Relaxed surfaces of CuTi3Co4 (P4/mmm)

Miller indices refer to the conventional cell with roughly a = 2.9 Å, c = 11.8 Å. A slab's termination, or an adsorbate's site, needn't be the most stable one. Unless it was free, the lattice is the bulk crystal's, which may come from another functional.

A (104) slab (20 Co, 5 Cu and 15 Ti atoms, net moment 4.6 μB), relaxed in r2SCAN:
40
Lattice="2.9882 0 0 0 16.5238 0 0 0 23.1959" pbc="T T F"
Ti 0 1.995 7.346
Cu 0 14.371 7.442
Co 1.494 16.5 7.393
Ti 0 6.096 7.474
Co 1.494 12.323 7.51
Ti 0 10.203 7.56
Co 1.494 4.037 7.732
Co 1.494 8.123 7.777
Ti 0 16.236 9.32
Co 1.494 14.174 9.408
Co 1.494 1.849 9.492
Cu 0 12.163 9.469
Ti 0 3.966 9.607
Co 1.494 10.197 9.565
Co 1.494 6.047 9.655
Ti 0 8.153 9.701
Ti 0 14.067 11.399
Co 1.494 12.052 11.456
Co 1.494 16.211 11.461
Ti 0 1.777 11.597
Cu 0 10.042 11.588
Co 1.494 3.882 11.743
Co 1.494 8.024 11.726
Ti 0 6.012 11.793
Ti 0 11.934 13.493
Co 1.494 14.035 13.543
Co 1.494 9.884 13.606
Ti 0 16.113 13.58
Co 1.494 1.721 13.724
Cu 0 7.914 13.714
Co 1.494 5.902 13.774
Ti 0 3.841 13.876
Co 1.494 11.97 15.423
Co 1.494 16.051 15.464
Ti 0 9.854 15.605
Co 1.494 7.716 15.66
Ti 0 13.989 15.72
Ti 0 1.563 15.849
Co 1.494 3.565 15.787
Cu 0 5.687 15.759

A (001) slab (4 Co, 1 Cu and 3 Ti atoms, net moment 1.9 μB), relaxed in r2SCAN with the first 4 atoms held:
8
Lattice="2.9882 0 0 0 2.9882 0 0 0 24.7755" pbc="T T F"
Ti 0 0 10.035
Co 1.494 1.494 11.58
Ti 0 0 13.052
Co 1.494 1.494 14.548
Cu 0 0 7.409
Co 1.494 1.494 8.707
Ti 0 0 16.1
Co 1.494 1.494 17.347

A (116) slab (32 Co, 8 Cu and 24 Ti atoms, net moment 10.6 μB), relaxed in r2SCAN:
64
Lattice="4.2259 0 0 0 17.0556 0 0 0 25.7579" pbc="T T F"
Ti 0 5.898 7.482
Co 2.113 11.437 7.678
Co 0 3.377 7.845
Ti 0 0.706 8.023
Cu 2.113 8.956 8.083
Co 0 15.313 8.483
Co 2.113 6.614 8.577
Ti 0 12.674 8.565
Ti 2.113 4.213 8.715
Co 0 10.237 8.721
Co 2.113 1.633 9.093
Cu 0 7.827 9.171
Ti 2.113 16.139 9.262
Co 0 5.314 9.725
Co 2.113 13.575 9.71
Ti 2.113 10.979 9.916
Ti 0 2.744 10.14
Co 0 0.161 10.432
Co 2.113 8.445 10.427
Ti 0 14.634 10.745
Cu 2.113 5.961 10.883
Co 0 12.058 11.025
Co 2.113 3.555 11.215
Ti 0 9.444 11.317
Ti 2.113 1.114 11.562
Co 0 7.019 11.694
Co 2.113 15.586 11.876
Cu 0 4.551 12.121
Ti 2.113 13.019 12.156
Co 0 2.066 12.528
Co 2.113 10.464 12.479
Ti 2.113 7.854 12.771
Ti 0 16.614 12.976
Co 2.113 5.336 13.213
Co 0 14.013 13.276
Cu 2.113 2.849 13.632
Ti 0 11.436 13.582
Co 0 8.888 13.884
Co 2.113 0.381 14.049
Ti 0 6.297 14.183
Ti 2.113 15.013 14.427
Co 0 3.848 14.531
Co 2.113 12.409 14.744
Cu 0 1.443 14.867
Ti 2.113 9.832 15.002
Co 2.113 7.25 15.326
Co 0 16.009 15.306
Ti 2.113 4.674 15.599
Ti 0 13.469 15.821
Co 2.113 2.095 16.041
Co 0 10.889 16.066
Ti 0 8.322 16.484
Cu 2.113 16.634 16.561
Co 0 5.776 16.658
Ti 0 3.193 17.023
Co 2.113 14.211 17.006
Co 0 0.778 17.178
Ti 2.113 11.772 17.193
Co 2.113 9.143 17.269
Ti 2.113 6.703 17.733
Cu 0 15.496 17.665
Co 2.113 4.046 17.905
Co 0 13.039 18.049
Ti 2.113 1.501 18.291

A (114) slab (28 Co, 7 Cu and 21 Ti atoms, net moment 11.7 μB), relaxed in r2SCAN:
56
Lattice="4.2259 0 0 0 14.1987 0 0 0 26.696" pbc="T T F"
Co 0 13.824 7.552
Co 2.113 3.495 7.701
Ti 2.113 0.996 8.203
Ti 0 4.722 8.332
Ti 2.113 8.223 8.444
Cu 0 11.472 8.42
Co 2.113 12.836 8.826
Co 0 2.218 9.064
Co 2.113 5.786 9.292
Co 0 9.247 9.317
Cu 2.113 10.523 9.709
Ti 0 13.828 9.835
Ti 2.113 3.371 9.97
Ti 0 6.994 10.04
Co 2.113 0.895 10.721
Co 0 4.545 10.839
Co 2.113 8.144 10.792
Co 0 11.443 10.807
Ti 2.113 12.578 11.498
Ti 0 2.068 11.64
Cu 0 9.12 11.727
Ti 2.113 5.766 11.798
Co 2.113 10.263 12.357
Co 0 13.825 12.448
Co 0 6.822 12.54
Co 2.113 3.262 12.58
Ti 0 11.335 13.232
Ti 2.113 0.804 13.34
Cu 2.113 7.903 13.353
Ti 0 4.482 13.458
Co 0 8.989 14.143
Co 2.113 12.562 14.119
Co 0 2.006 14.245
Co 2.113 5.547 14.33
Ti 2.113 10.057 14.891
Cu 0 6.697 14.957
Ti 0 13.741 15.04
Ti 2.113 3.235 15.192
Co 0 4.371 15.886
Co 2.113 7.67 15.908
Co 0 11.282 15.855
Co 2.113 0.732 15.982
Ti 0 8.822 16.642
Ti 2.113 12.452 16.715
Ti 0 1.972 16.841
Cu 2.113 5.292 16.976
Co 0 6.552 17.367
Co 2.113 10.035 17.403
Co 0 13.595 17.635
Co 2.113 2.964 17.873
Cu 0 4.345 18.289
Ti 2.113 7.619 18.257
Ti 0 11.087 18.359
Ti 2.113 0.601 18.49
Co 2.113 12.31 19.003
Co 0 2.033 19.128
